Relaxed structures from a DFT study of V on Si's site at the Si core of the basal 30° Shockley partial in SiC (P63mc)

They can include metastable forms and reference structures, such as a clean host or a free molecule. Learned potentials proposed many of the starting structures, and made any amorphous part.

The defect in the perfect supercell (C448Si447V, charge -1, net moment 2 μB), relaxed in r2SCAN:
896
Lattice="18.6574 -20.1532 -1.5388 18.6574 20.1532 1.5388 0 0 12.3107" pbc="T T T"
Si 18.661 -20.14 -1.531
Si 17.771 -17.632 0
C 17.767 -15.733 0
Si 15.993 -15.116 0
Si 21.324 -15.115 0
C 15.991 -13.225 0
C 21.323 -13.224 0
Si 14.215 -12.596 0
Si 19.546 -12.596 0
Si 24.876 -12.596 0
C 14.215 -10.701 0
C 19.546 -10.7 0
C 24.876 -10.7 0
Si 10.661 -10.078 0
Si 15.992 -10.078 0
Si 21.323 -10.078 0
Si 26.653 -10.078 0
C 10.663 -8.19 0
C 15.992 -8.188 0
C 21.323 -8.188 0
C 26.653 -8.189 0
Si 7.108 -7.559 -0.001
Si 12.439 -7.558 0
Si 17.769 -7.558 0
Si 23.099 -7.558 0
Si 28.43 -7.558 0
C 7.115 -5.666 -0.001
C 12.441 -5.663 0
C 17.77 -5.663 0
C 23.099 -5.663 0
C 28.428 -5.664 0
Si 5.335 -5.039 0.001
Si 10.663 -5.04 0
Si 15.993 -5.04 0
Si 21.323 -5.039 0
Si 26.653 -5.04 0
Si 31.985 -5.039 0
C 5.357 -3.152 -0.012
C 10.666 -3.151 0
C 15.993 -3.151 0
C 21.322 -3.151 0
C 26.651 -3.151 0
C 31.978 -3.151 0
Si 3.57 -2.527 0.007
Si 8.888 -2.521 -0.001
Si 14.216 -2.52 0
Si 19.546 -2.52 0
Si 24.876 -2.52 0
Si 30.206 -2.52 0
C 3.559 -0.624 0.001
C 8.887 -0.625 0
C 14.216 -0.625 0
C 19.546 -0.625 0
C 24.875 -0.625 0
C 30.205 -0.625 0
C 35.536 -0.624 -0.003
Si 5.328 -0.003 0.001
Si 10.661 -0.002 0
Si 15.992 -0.002 0
Si 21.323 -0.001 0
Si 26.653 -0.002 0
Si 31.985 -0.003 0
C 18.596 16.962 1.439
Si 18.661 -20.14 1.532
Si 20.433 -17.632 1.537
C 15.103 -15.738 1.539
C 20.435 -15.733 1.54
Si 18.656 -15.115 1.54
C 13.326 -13.227 1.539
C 18.657 -13.224 1.539
C 23.989 -13.224 1.54
Si 16.88 -12.596 1.539
Si 22.211 -12.596 1.539
C 11.55 -10.702 1.539
C 16.88 -10.7 1.539
C 22.211 -10.7 1.539
Si 13.326 -10.078 1.539
Si 18.657 -10.078 1.539
Si 23.988 -10.078 1.539
C 7.998 -8.191 1.539
C 13.328 -8.189 1.539
C 18.658 -8.188 1.539
C 23.988 -8.188 1.539
C 29.318 -8.19 1.539
Si 9.773 -7.558 1.539
Si 15.104 -7.558 1.539
Si 20.434 -7.558 1.539
Si 25.765 -7.558 1.539
C 9.777 -5.664 1.539
C 15.105 -5.663 1.539
C 20.434 -5.663 1.539
C 25.764 -5.663 1.539
C 31.094 -5.664 1.539
Si 7.998 -5.04 1.539
Si 13.328 -5.04 1.539
Si 18.658 -5.04 1.539
Si 23.988 -5.04 1.539
Si 29.319 -5.039 1.539
C 8.005 -3.152 1.539
C 13.329 -3.151 1.539
C 18.658 -3.151 1.539
C 23.987 -3.151 1.539
C 29.315 -3.151 1.539
Si 6.224 -2.522 1.539
Si 11.552 -2.52 1.539
Si 16.881 -2.52 1.539
Si 22.211 -2.52 1.539
Si 27.541 -2.52 1.539
Si 32.875 -2.521 1.539
C 6.223 -0.625 1.539
C 11.552 -0.625 1.539
C 16.881 -0.625 1.539
C 22.21 -0.625 1.539
C 27.54 -0.625 1.539
C 32.87 -0.625 1.539
C 0.889 -0.486 1.539
Si 2.657 0.012 1.539
Si 7.995 -0.002 1.539
Si 13.327 -0.002 1.539
Si 18.658 -0.001 1.539
Si 23.988 -0.001 1.539
Si 29.319 -0.002 1.539
Si 34.655 -0.007 1.539
C 2.68 1.911 1.539
C 7.998 1.888 1.539
C 13.328 1.887 1.539
C 18.658 1.887 1.539
C 23.988 1.887 1.539
C 29.318 1.887 1.539
C 34.649 1.888 1.539
Si 4.446 2.527 1.539
Si 9.773 2.518 1.539
Si 15.104 2.518 1.539
Si 20.434 2.518 1.539
Si 25.765 2.518 1.539
Si 31.097 2.517 1.539
C 4.448 4.423 1.539
C 9.774 4.413 1.539
C 15.104 4.412 1.539
C 20.434 4.412 1.539
C 25.765 4.413 1.539
C 31.095 4.413 1.539
Si 7.996 5.037 1.539
Si 13.327 5.036 1.539
Si 18.657 5.037 1.539
Si 23.988 5.037 1.539
Si 29.319 5.036 1.539
C 7.996 6.926 1.539
C 13.326 6.924 1.539
C 18.657 6.924 1.539
C 23.988 6.924 1.539
C 29.319 6.925 1.539
Si 11.55 7.557 1.539
Si 16.881 7.557 1.539
Si 22.211 7.557 1.539
Si 27.542 7.556 1.539
C 16.88 9.449 1.539
C 22.212 9.449 1.539
C 11.549 9.451 1.539
C 27.542 9.451 1.539
Si 13.327 10.075 1.539
Si 18.658 10.077 1.539
Si 23.989 10.074 1.538
C 13.325 11.963 1.539
C 18.656 11.961 1.538
C 23.991 11.958 1.536
Si 15.104 12.596 1.539
Si 20.434 12.6 1.539
C 15.101 14.489 1.539
C 20.434 14.488 1.539
Si 18.648 15.116 1.526
Si 16.877 17.626 1.523
C 18.649 -18.242 1.551
Si 17.767 -17.626 3.081
C 17.766 -15.73 3.082
Si 15.991 -15.114 3.079
Si 21.322 -15.116 3.077
C 15.991 -13.224 3.078
C 21.323 -13.225 3.078
Si 14.215 -12.596 3.078
Si 19.546 -12.595 3.078
Si 24.876 -12.596 3.078
C 14.215 -10.7 3.078
C 19.546 -10.699 3.078
C 24.876 -10.7 3.078
Si 10.661 -10.078 3.078
Si 15.992 -10.078 3.078
Si 21.323 -10.078 3.078
Si 26.653 -10.078 3.078
C 10.663 -8.19 3.078
C 15.992 -8.188 3.078
C 21.323 -8.188 3.078
C 26.653 -8.189 3.078
Si 7.108 -7.559 3.078
Si 12.439 -7.558 3.078
Si 17.769 -7.558 3.078
Si 23.099 -7.558 3.078
Si 28.43 -7.558 3.078
C 7.115 -5.666 3.079
C 12.441 -5.663 3.078
C 17.77 -5.663 3.078
C 23.099 -5.663 3.078
C 28.428 -5.664 3.078
Si 5.335 -5.039 3.077
Si 10.663 -5.04 3.078
Si 15.993 -5.04 3.078
Si 21.323 -5.039 3.078
Si 26.653 -5.04 3.078
Si 31.985 -5.039 3.078
C 5.357 -3.152 3.09
C 10.666 -3.151 3.078
C 15.993 -3.151 3.078
C 21.322 -3.151 3.077
C 26.651 -3.151 3.078
C 31.978 -3.151 3.078
Si 3.57 -2.527 3.071
Si 8.888 -2.521 3.079
Si 14.216 -2.52 3.078
Si 19.546 -2.52 3.078
Si 24.876 -2.52 3.078
Si 30.206 -2.52 3.078
C 3.559 -0.624 3.077
C 8.887 -0.625 3.078
C 14.216 -0.625 3.078
C 19.546 -0.625 3.078
C 24.875 -0.625 3.078
C 30.205 -0.625 3.078
C 35.536 -0.624 3.081
Si 5.328 -0.003 3.077
Si 10.661 -0.002 3.078
Si 15.992 -0.002 3.078
Si 21.323 -0.001 3.078
Si 26.653 -0.002 3.078
Si 31.985 -0.003 3.078
C 5.334 1.89 3.078
C 10.663 1.887 3.078
C 15.993 1.887 3.078
C 21.323 1.887 3.078
C 26.653 1.887 3.078
C 31.983 1.888 3.078
Si 7.107 2.518 3.078
Si 12.438 2.518 3.078
Si 17.769 2.518 3.078
Si 23.1 2.518 3.078
Si 28.431 2.518 3.078
Si 33.763 2.517 3.078
C 7.109 4.415 3.078
C 12.439 4.412 3.078
C 17.769 4.412 3.078
C 23.1 4.412 3.078
C 28.43 4.413 3.078
Si 5.332 5.039 3.078
Si 10.661 5.037 3.078
Si 15.992 5.037 3.078
Si 21.323 5.037 3.078
Si 26.654 5.037 3.078
Si 31.985 5.036 3.078
C 10.661 6.925 3.078
C 15.992 6.924 3.078
C 21.323 6.924 3.078
C 26.654 6.925 3.078
Si 8.884 7.557 3.078
Si 14.215 7.557 3.078
Si 19.546 7.557 3.078
Si 24.877 7.557 3.078
Si 30.207 7.556 3.078
C 14.214 9.45 3.078
C 19.546 9.449 3.078
C 24.877 9.449 3.078
C 8.884 9.452 3.078
Si 10.661 10.075 3.078
Si 15.992 10.076 3.078
Si 21.323 10.077 3.078
Si 26.653 10.075 3.078
C 15.991 11.961 3.078
C 21.325 11.961 3.078
Si 12.439 12.596 3.078
Si 17.769 12.599 3.078
Si 23.105 12.589 3.078
C 17.767 14.486 3.078
C 23.117 14.47 3.078
Si 15.996 15.118 3.078
Si 21.339 15.116 3.078
C 15.988 17.004 3.078
C 21.445 16.962 3.078
V 19.547 17.645 3.078
C 18.655 -18.262 4.618
Si 20.433 -17.637 4.615
C 15.101 -15.738 4.617
C 20.433 -15.738 4.616
Si 18.656 -15.114 4.618
C 13.326 -13.227 4.617
C 18.658 -13.224 4.617
C 23.988 -13.227 4.617
Si 16.881 -12.596 4.617
Si 22.211 -12.596 4.617
C 11.55 -10.702 4.617
C 16.881 -10.7 4.617
C 22.211 -10.7 4.617
Si 13.327 -10.078 4.617
Si 18.658 -10.077 4.617
Si 23.988 -10.078 4.617
C 7.998 -8.19 4.617
C 13.328 -8.189 4.617
C 18.657 -8.188 4.617
C 23.987 -8.188 4.617
C 29.317 -8.19 4.617
Si 9.774 -7.558 4.617
Si 15.104 -7.558 4.617
Si 20.434 -7.558 4.617
Si 25.765 -7.558 4.616
C 9.777 -5.664 4.617
C 15.105 -5.663 4.617
C 20.434 -5.663 4.616
C 25.763 -5.663 4.616
C 31.092 -5.664 4.616
Si 7.999 -5.039 4.617
Si 13.328 -5.04 4.617
Si 18.658 -5.04 4.617
Si 23.988 -5.039 4.616
Si 29.318 -5.039 4.616
C 8.008 -3.151 4.621
C 13.33 -3.151 4.617
C 18.658 -3.151 4.616
C 23.986 -3.151 4.616
C 29.314 -3.151 4.616
Si 6.229 -2.521 4.62
Si 11.552 -2.52 4.617
Si 16.881 -2.52 4.617
Si 22.211 -2.52 4.616
Si 27.54 -2.52 4.616
Si 32.863 -2.521 4.622
C 0.886 -0.623 4.618
C 6.224 -0.624 4.618
C 11.552 -0.625 4.617
C 16.881 -0.625 4.617
C 22.21 -0.625 4.616
C 27.539 -0.625 4.617
C 32.868 -0.624 4.618
Si 2.663 -0.007 4.612
Si 7.996 -0.002 4.617
Si 13.327 -0.002 4.617
Si 18.658 -0.001 4.617
Si 23.988 -0.001 4.616
Si 29.318 -0.002 4.617
Si 34.651 -0.003 4.615
C 2.665 1.888 4.616
C 7.998 1.888 4.617
C 13.328 1.887 4.617
C 18.658 1.887 4.617
C 23.987 1.887 4.616
C 29.317 1.888 4.617
C 34.647 1.89 4.619
Si 4.44 2.517 4.615
Si 9.773 2.518 4.617
Si 15.104 2.518 4.617
Si 20.434 2.518 4.617
Si 25.765 2.518 4.616
Si 31.096 2.517 4.616
C 4.443 4.415 4.616
C 9.774 4.413 4.617
C 15.104 4.412 4.617
C 20.434 4.412 4.617
C 25.765 4.413 4.617
C 31.095 4.414 4.617
Si 7.996 5.037 4.617
Si 13.327 5.036 4.617
Si 18.658 5.037 4.616
Si 23.988 5.037 4.617
Si 29.319 5.036 4.617
C 7.996 6.926 4.617
C 13.326 6.924 4.616
C 18.657 6.924 4.616
C 23.988 6.924 4.617
C 29.319 6.926 4.617
Si 11.55 7.557 4.617
Si 16.881 7.557 4.616
Si 22.211 7.557 4.617
Si 27.542 7.557 4.617
C 16.88 9.449 4.617
C 22.212 9.449 4.617
C 11.549 9.451 4.617
C 27.542 9.451 4.617
Si 13.327 10.075 4.617
Si 18.658 10.077 4.616
Si 23.989 10.074 4.618
C 13.325 11.963 4.617
C 18.657 11.961 4.617
C 23.991 11.958 4.619
Si 15.104 12.596 4.617
Si 20.434 12.6 4.616
C 15.101 14.489 4.617
C 20.434 14.488 4.616
Si 18.648 15.116 4.629
Si 16.877 17.626 4.632
C 18.596 16.962 4.716
Si 17.769 -17.635 6.155
C 17.768 -15.737 6.155
Si 15.992 -15.116 6.155
Si 21.321 -15.117 6.155
C 15.992 -13.226 6.155
C 21.323 -13.226 6.155
Si 14.215 -12.596 6.155
Si 19.546 -12.595 6.155
Si 24.876 -12.597 6.155
C 14.215 -10.701 6.155
C 19.546 -10.699 6.155
C 24.876 -10.701 6.155
Si 10.661 -10.078 6.156
Si 15.992 -10.078 6.155
Si 21.323 -10.077 6.155
Si 26.653 -10.078 6.155
C 10.663 -8.19 6.156
C 15.993 -8.188 6.155
C 21.323 -8.188 6.155
C 26.652 -8.189 6.155
Si 7.107 -7.557 6.155
Si 12.439 -7.558 6.156
Si 17.769 -7.558 6.155
Si 23.099 -7.558 6.155
Si 28.43 -7.558 6.155
C 7.11 -5.663 6.155
C 12.441 -5.663 6.156
C 17.77 -5.663 6.155
C 23.099 -5.663 6.155
C 28.427 -5.664 6.155
Si 5.33 -5.038 6.154
Si 10.663 -5.039 6.156
Si 15.993 -5.04 6.155
Si 21.323 -5.039 6.155
Si 26.652 -5.04 6.155
Si 31.981 -5.04 6.156
C 5.335 -3.15 6.156
C 10.668 -3.151 6.157
C 15.994 -3.151 6.155
C 21.322 -3.151 6.155
C 26.65 -3.151 6.155
C 31.971 -3.152 6.159
Si 3.552 -2.521 6.152
Si 8.89 -2.52 6.157
Si 14.217 -2.52 6.155
Si 19.546 -2.52 6.155
Si 24.875 -2.52 6.155
Si 30.201 -2.52 6.157
C 3.555 -0.624 6.155
C 8.888 -0.625 6.156
C 14.217 -0.625 6.155
C 19.546 -0.625 6.155
C 24.875 -0.625 6.155
C 30.203 -0.625 6.156
C 35.536 -0.625 6.156
Si 0.001 -0.003 6.152
Si 5.33 -0.003 6.155
Si 10.662 -0.002 6.156
Si 15.993 -0.001 6.155
Si 21.323 -0.001 6.155
Si 26.652 -0.001 6.155
Si 31.983 -0.002 6.155
C 5.331 1.888 6.155
C 10.663 1.887 6.156
C 15.993 1.887 6.155
C 21.323 1.887 6.155
C 26.652 1.887 6.155
C 31.981 1.888 6.156
Si 7.106 2.517 6.155
Si 12.438 2.518 6.155
Si 17.769 2.518 6.155
Si 23.1 2.518 6.155
Si 28.43 2.518 6.155
Si 33.761 2.518 6.155
C 7.108 4.414 6.155
C 12.439 4.412 6.155
C 17.769 4.412 6.155
C 23.1 4.412 6.155
C 28.43 4.413 6.155
Si 5.33 5.036 6.155
Si 10.661 5.036 6.155
Si 15.992 5.037 6.155
Si 21.323 5.037 6.155
Si 26.654 5.037 6.155
Si 31.984 5.037 6.156
C 10.661 6.925 6.155
C 15.992 6.924 6.155
C 21.323 6.924 6.155
C 26.654 6.925 6.155
Si 8.884 7.556 6.155
Si 14.215 7.556 6.155
Si 19.546 7.557 6.155
Si 24.877 7.556 6.156
Si 30.207 7.557 6.155
C 14.213 9.448 6.155
C 19.546 9.449 6.155
C 24.878 9.449 6.156
C 8.884 9.451 6.155
Si 10.661 10.075 6.155
Si 15.991 10.074 6.155
Si 21.323 10.077 6.155
Si 26.653 10.075 6.156
C 15.988 11.957 6.156
C 21.323 11.962 6.156
Si 12.438 12.595 6.155
Si 17.766 12.589 6.16
Si 23.099 12.597 6.154
C 17.759 14.469 6.167
C 23.101 14.49 6.155
Si 15.99 15.113 6.159
Si 21.32 15.119 6.151
C 15.967 17.001 6.168
C 21.324 17.004 6.155
Si 19.532 17.626 6.161
C 18.655 -18.262 7.693
Si 20.433 -17.637 7.696
C 15.102 -15.738 7.694
C 20.433 -15.738 7.694
Si 18.656 -15.114 7.693
C 13.326 -13.227 7.694
C 18.658 -13.224 7.693
C 23.988 -13.227 7.694
Si 16.881 -12.596 7.694
Si 22.211 -12.596 7.694
C 11.55 -10.702 7.694
C 16.881 -10.7 7.694
C 22.211 -10.7 7.694
Si 13.327 -10.078 7.694
Si 18.658 -10.077 7.694
Si 23.988 -10.078 7.694
C 7.997 -8.19 7.694
C 13.328 -8.189 7.694
C 18.657 -8.188 7.694
C 23.987 -8.188 7.694
C 29.316 -8.19 7.694
Si 9.773 -7.558 7.694
Si 15.104 -7.558 7.694
Si 20.434 -7.558 7.694
Si 25.765 -7.558 7.694
C 9.775 -5.663 7.694
C 15.106 -5.663 7.694
C 20.434 -5.663 7.694
C 25.763 -5.663 7.694
C 31.09 -5.665 7.694
Si 7.996 -5.039 7.694
Si 13.329 -5.04 7.694
Si 18.658 -5.039 7.694
Si 23.988 -5.039 7.694
Si 29.316 -5.04 7.694
C 8 -3.15 7.694
C 13.331 -3.151 7.694
C 18.658 -3.151 7.694
C 23.986 -3.151 7.694
C 29.31 -3.151 7.694
Si 6.219 -2.52 7.694
Si 11.554 -2.52 7.694
Si 16.881 -2.52 7.694
Si 22.211 -2.52 7.694
Si 27.538 -2.52 7.694
Si 32.868 -2.522 7.694
C 0.888 -0.623 7.694
C 6.222 -0.624 7.694
C 11.553 -0.625 7.694
C 16.881 -0.625 7.694
C 22.21 -0.625 7.694
C 27.538 -0.625 7.694
C 32.869 -0.625 7.694
Si 2.665 -0.004 7.694
Si 7.996 -0.002 7.694
Si 13.328 -0.002 7.694
Si 18.658 -0.001 7.694
Si 23.988 -0.001 7.694
Si 29.317 -0.001 7.694
Si 34.65 -0.003 7.694
C 2.665 1.889 7.694
C 7.997 1.888 7.694
C 13.328 1.887 7.694
C 18.658 1.887 7.694
C 23.987 1.887 7.694
C 29.316 1.888 7.694
C 34.647 1.889 7.694
Si 4.441 2.517 7.694
Si 9.773 2.518 7.694
Si 15.104 2.518 7.694
Si 20.434 2.518 7.694
Si 25.765 2.518 7.694
Si 31.095 2.518 7.694
C 4.442 4.414 7.694
C 9.773 4.413 7.694
C 15.104 4.412 7.694
C 20.434 4.412 7.694
C 25.765 4.413 7.694
C 31.094 4.414 7.694
Si 7.995 5.036 7.694
Si 13.327 5.036 7.694
Si 18.657 5.037 7.694
Si 23.988 5.037 7.694
Si 29.319 5.037 7.694
C 7.996 6.926 7.694
C 13.326 6.924 7.694
C 18.657 6.923 7.694
C 23.988 6.924 7.694
C 29.318 6.926 7.694
Si 11.55 7.556 7.694
Si 16.881 7.556 7.694
Si 22.211 7.557 7.694
Si 27.542 7.557 7.694
C 16.88 9.448 7.694
C 22.212 9.45 7.694
C 11.549 9.45 7.694
C 27.543 9.451 7.694
Si 13.326 10.075 7.694
Si 18.659 10.074 7.695
Si 23.988 10.076 7.694
C 13.324 11.962 7.695
C 18.658 11.957 7.696
C 23.989 11.963 7.694
Si 15.102 12.594 7.694
Si 20.433 12.597 7.694
C 15.097 14.486 7.696
C 20.433 14.489 7.694
Si 18.653 15.114 7.695
C 18.655 17.002 7.711
Si 16.878 17.63 7.695
Si 17.767 -17.626 9.23
C 17.766 -15.73 9.229
Si 15.991 -15.114 9.232
Si 21.322 -15.116 9.233
C 15.991 -13.224 9.233
C 21.323 -13.225 9.232
Si 14.215 -12.596 9.233
Si 19.546 -12.595 9.233
Si 24.876 -12.596 9.232
C 14.215 -10.7 9.233
C 19.546 -10.699 9.233
C 24.876 -10.701 9.233
Si 10.662 -10.078 9.233
Si 15.992 -10.078 9.233
Si 21.323 -10.078 9.233
Si 26.653 -10.078 9.233
C 10.663 -8.19 9.233
C 15.993 -8.188 9.233
C 21.323 -8.188 9.233
C 26.652 -8.189 9.233
Si 7.107 -7.557 9.233
Si 12.439 -7.558 9.233
Si 17.769 -7.558 9.233
Si 23.099 -7.558 9.233
Si 28.43 -7.558 9.233
C 7.11 -5.663 9.233
C 12.441 -5.663 9.233
C 17.77 -5.663 9.233
C 23.099 -5.663 9.233
C 28.427 -5.664 9.233
Si 5.33 -5.038 9.234
Si 10.663 -5.039 9.233
Si 15.993 -5.04 9.233
Si 21.323 -5.039 9.233
Si 26.652 -5.04 9.233
Si 31.981 -5.04 9.232
C 5.335 -3.15 9.232
C 10.668 -3.151 9.232
C 15.994 -3.151 9.233
C 21.322 -3.151 9.233
C 26.65 -3.151 9.233
C 31.971 -3.152 9.23
Si 3.552 -2.521 9.236
Si 8.89 -2.52 9.231
Si 14.217 -2.52 9.233
Si 19.546 -2.52 9.233
Si 24.875 -2.52 9.233
Si 30.201 -2.52 9.231
C 3.555 -0.624 9.233
C 8.888 -0.625 9.232
C 14.217 -0.625 9.233
C 19.546 -0.625 9.233
C 24.875 -0.625 9.233
C 30.203 -0.625 9.232
C 35.536 -0.625 9.232
Si 0.001 -0.003 9.236
Si 5.33 -0.003 9.234
Si 10.662 -0.002 9.233
Si 15.993 -0.002 9.233
Si 21.323 -0.001 9.233
Si 26.652 -0.001 9.233
Si 31.983 -0.002 9.233
C 5.331 1.888 9.233
C 10.663 1.887 9.233
C 15.993 1.887 9.233
C 21.323 1.887 9.233
C 26.652 1.887 9.233
C 31.981 1.888 9.232
Si 7.106 2.517 9.233
Si 12.438 2.518 9.233
Si 17.769 2.518 9.233
Si 23.1 2.518 9.233
Si 28.43 2.518 9.233
Si 33.761 2.518 9.233
C 7.108 4.414 9.233
C 12.439 4.412 9.233
C 17.769 4.412 9.233
C 23.1 4.412 9.233
C 28.429 4.413 9.233
Si 5.33 5.036 9.233
Si 10.661 5.036 9.233
Si 15.992 5.037 9.233
Si 21.323 5.037 9.233
Si 26.653 5.037 9.233
Si 31.984 5.037 9.233
C 10.661 6.925 9.233
C 15.992 6.924 9.233
C 21.323 6.924 9.233
C 26.653 6.925 9.233
Si 8.884 7.556 9.233
Si 14.215 7.556 9.233
Si 19.546 7.556 9.233
Si 24.876 7.557 9.233
Si 30.207 7.557 9.233
C 14.214 9.449 9.233
C 19.547 9.447 9.233
C 8.884 9.451 9.233
C 24.877 9.451 9.233
Si 10.661 10.075 9.233
Si 15.992 10.075 9.233
Si 21.323 10.076 9.233
Si 26.653 10.076 9.233
C 15.99 11.96 9.233
C 21.323 11.963 9.233
Si 12.437 12.595 9.233
Si 17.769 12.594 9.233
Si 23.099 12.597 9.233
C 17.765 14.485 9.233
C 23.1 14.49 9.233
Si 15.989 15.112 9.233
Si 21.32 15.116 9.233
C 15.984 17 9.233
C 21.324 17.003 9.233
Si 19.542 17.632 9.233
C 18.649 -18.242 10.76
Si 20.433 -17.632 10.774
C 15.103 -15.738 10.772
C 20.435 -15.733 10.771
Si 18.656 -15.115 10.771
C 13.326 -13.227 10.772
C 18.657 -13.224 10.771
C 23.989 -13.224 10.771
Si 16.88 -12.596 10.772
Si 22.211 -12.596 10.772
C 11.55 -10.702 10.772
C 16.88 -10.7 10.772
C 22.211 -10.7 10.772
Si 13.327 -10.078 10.772
Si 18.657 -10.077 10.772
Si 23.988 -10.078 10.772
C 7.998 -8.19 10.771
C 13.328 -8.189 10.772
C 18.658 -8.188 10.772
C 23.988 -8.188 10.772
C 29.317 -8.19 10.772
Si 9.774 -7.558 10.771
Si 15.104 -7.558 10.772
Si 20.434 -7.558 10.772
Si 25.765 -7.558 10.772
C 9.777 -5.664 10.771
C 15.105 -5.663 10.772
C 20.434 -5.663 10.772
C 25.763 -5.663 10.772
C 31.092 -5.664 10.772
Si 7.999 -5.039 10.771
Si 13.328 -5.04 10.772
Si 18.658 -5.04 10.772
Si 23.988 -5.039 10.772
Si 29.318 -5.039 10.772
C 8.008 -3.151 10.767
C 13.33 -3.151 10.772
C 18.658 -3.151 10.772
C 23.986 -3.151 10.772
C 29.314 -3.151 10.772
Si 6.229 -2.521 10.768
Si 11.552 -2.52 10.771
Si 16.881 -2.52 10.772
Si 22.211 -2.52 10.772
Si 27.54 -2.52 10.772
Si 32.863 -2.521 10.766
C 0.886 -0.623 10.771
C 6.224 -0.624 10.771
C 11.552 -0.625 10.772
C 16.881 -0.625 10.772
C 22.21 -0.625 10.772
C 27.539 -0.625 10.772
C 32.868 -0.624 10.77
Si 2.663 -0.007 10.777
Si 7.996 -0.002 10.771
Si 13.327 -0.002 10.772
Si 18.658 -0.001 10.772
Si 23.988 -0.001 10.772
Si 29.318 -0.002 10.772
Si 34.651 -0.003 10.774
C 2.665 1.888 10.773
C 7.998 1.888 10.771
C 13.328 1.887 10.772
C 18.658 1.887 10.772
C 23.987 1.887 10.772
C 29.317 1.888 10.772
C 34.647 1.89 10.77
Si 4.44 2.517 10.773
Si 9.773 2.518 10.772
Si 15.104 2.518 10.772
Si 20.434 2.518 10.772
Si 25.765 2.518 10.772
Si 31.096 2.517 10.772
C 4.443 4.415 10.772
C 9.774 4.413 10.772
C 15.104 4.412 10.772
C 20.434 4.412 10.772
C 25.765 4.413 10.772
C 31.095 4.414 10.772
Si 7.996 5.036 10.772
Si 13.327 5.036 10.772
Si 18.657 5.037 10.772
Si 23.988 5.037 10.772
Si 29.319 5.036 10.772
C 7.996 6.926 10.772
C 13.326 6.924 10.772
C 18.657 6.923 10.772
C 23.988 6.924 10.772
C 29.319 6.926 10.772
Si 11.55 7.556 10.772
Si 16.881 7.556 10.772
Si 22.211 7.557 10.772
Si 27.542 7.557 10.772
C 16.88 9.448 10.772
C 22.212 9.45 10.772
C 11.549 9.45 10.772
C 27.543 9.451 10.772
Si 13.326 10.075 10.772
Si 18.659 10.073 10.771
Si 23.988 10.076 10.772
C 13.324 11.962 10.772
C 18.658 11.957 10.77
C 23.989 11.963 10.772
Si 15.102 12.594 10.772
Si 20.434 12.597 10.773
C 15.097 14.486 10.77
C 20.433 14.489 10.772
Si 18.653 15.114 10.771
C 18.655 17.002 10.755
Si 16.878 17.63 10.771
C 5.334 1.89 12.311
C 10.663 1.887 12.311
C 15.993 1.887 12.311
C 21.323 1.887 12.311
C 26.653 1.887 12.311
C 31.983 1.888 12.311
Si 7.107 2.518 12.31
Si 12.438 2.518 12.311
Si 17.769 2.518 12.311
Si 23.1 2.518 12.311
Si 28.431 2.518 12.311
Si 33.763 2.517 12.311
C 7.109 4.415 12.31
C 12.439 4.413 12.311
C 17.769 4.412 12.311
C 23.1 4.412 12.311
C 28.43 4.413 12.311
Si 5.332 5.039 12.31
Si 10.661 5.036 12.311
Si 15.992 5.037 12.311
Si 21.323 5.037 12.311
Si 26.654 5.037 12.311
Si 31.985 5.036 12.311
C 10.661 6.925 12.311
C 15.992 6.924 12.311
C 21.323 6.924 12.311
C 26.654 6.925 12.311
Si 8.884 7.557 12.311
Si 14.215 7.556 12.311
Si 19.546 7.557 12.311
Si 24.877 7.556 12.31
Si 30.207 7.556 12.311
C 14.213 9.448 12.311
C 19.546 9.449 12.311
C 24.878 9.449 12.31
C 8.884 9.451 12.311
Si 10.661 10.075 12.311
Si 15.991 10.074 12.311
Si 21.323 10.077 12.311
Si 26.654 10.075 12.31
C 15.988 11.957 12.31
C 21.323 11.962 12.31
Si 12.438 12.595 12.311
Si 17.766 12.589 12.306
Si 23.099 12.597 12.311
C 17.759 14.469 12.299
C 23.101 14.49 12.311
Si 15.99 15.113 12.307
Si 21.32 15.119 12.315
C 15.967 17.001 12.298
C 21.324 17.004 12.311
Si 19.532 17.626 12.305
